Relaxed structures: R-3 BaSnF6(01-12) on F-43m TiCoSb(110)

2 cells of BaSnF6(01-12) on 3 of TiCoSb(110), with [2-1-10] along [1-1-2]; the film is strained by +3.6% and −2.3% in the plane and −0.7% along its normal. The learned potential PET-MAD placed the film on the substrate, for up to three pairs of terminations. DFT then relaxed up to 6 Å on each side of the interface, with the rest of the substrate held and the rest of the film rigid, and the same atoms of each slab alone.

The strained slab of R-3 BaSnF6(01-12) alone (12 Ba, 72 F and 12 Sn atoms), relaxed in r2SCAN+rVV10:
96
Lattice="4.1292 5.8395 0 -8.2583 5.8395 0 0 0 33.6" pbc="T T F"
F 3.072 5.729 7.146
F -1.054 8.65 7.148
F 0.414 5.085 8.114
F -3.714 8.004 8.112
F -2.392 1.956 8.426
F -6.52 4.875 8.426
Sn 2.092 5.889 8.783
Sn -2.036 8.809 8.784
Ba -2.076 4.469 9.066
Ba -6.204 7.389 9.065
F 2.712 4.074 9.407
F -1.418 6.994 9.409
F -0.355 0.613 9.762
F -4.485 3.534 9.765
F 0.238 3.228 10.263
F -3.891 6.148 10.263
F 1.284 6.002 10.595
F -2.847 8.923 10.595
F -2.169 2.724 11.25
F -6.298 5.644 11.249
F -1.162 5.119 11.584
F -5.291 8.039 11.584
Ba -0.507 7.726 12.004
Ba -4.636 10.646 12.003
Sn -0.496 3.324 12.097
Sn -4.626 6.243 12.097
F 0.205 1.541 12.57
F -3.924 4.461 12.57
F 1.172 3.979 12.91
F -2.957 6.899 12.91
F 1.845 6.585 13.422
F -2.284 9.505 13.422
F -1.277 3.386 13.891
F -5.406 6.306 13.891
F -0.604 5.978 14.358
F -4.733 8.898 14.358
F 0.38 8.418 14.725
F -3.75 11.338 14.725
Ba 1.057 2.247 15.228
Ba -3.072 5.167 15.228
Sn 1.056 6.629 15.23
Sn -3.073 9.549 15.23
F 1.733 4.839 15.733
F -2.396 7.758 15.733
F -1.414 1.439 16.101
F -5.543 4.359 16.101
F -0.737 4.031 16.57
F -4.866 6.951 16.57
F 0.271 6.671 17.039
F -3.858 9.591 17.039
F -3.185 3.424 17.506
F -7.314 6.343 17.506
F 1.927 2.944 17.873
F -2.202 5.864 17.873
Sn -1.525 4.074 18.378
Ba 2.605 5.532 18.376
Sn -5.655 6.994 18.378
Ba -1.524 8.452 18.376
F -0.848 2.284 18.881
F -4.977 5.204 18.881
F 0.134 4.724 19.249
F -3.995 7.644 19.249
F 0.811 7.316 19.718
F -3.318 10.236 19.718
F -2.31 4.117 20.188
F -6.439 7.036 20.188
F 2.492 3.789 20.654
F -1.637 6.709 20.654
F 3.443 6.233 21.037
F -0.687 9.153 21.037
Sn 0.017 7.366 21.506
Sn -4.113 10.286 21.506
Ba 0.037 2.961 21.605
Ba -4.092 5.88 21.605
F 0.68 5.566 22.016
F -3.449 8.486 22.016
F -2.444 2.13 22.361
F -6.573 5.05 22.361
F -1.762 4.688 23.041
F -5.891 7.608 23.041
F -0.733 7.456 23.334
F -4.862 10.376 23.334
F -0.13 1.319 23.857
F -4.259 4.238 23.857
F 0.937 3.699 24.225
F -3.192 6.618 24.225
Ba 1.598 6.217 24.558
Ba -2.532 9.137 24.558
Sn -2.581 4.799 24.853
Sn -6.71 7.719 24.853
F -2.256 2.882 25.213
F -6.385 5.802 25.213
F -0.901 5.603 25.528
F -5.03 8.523 25.528
F 0.546 2.041 26.482
F -3.584 4.961 26.482
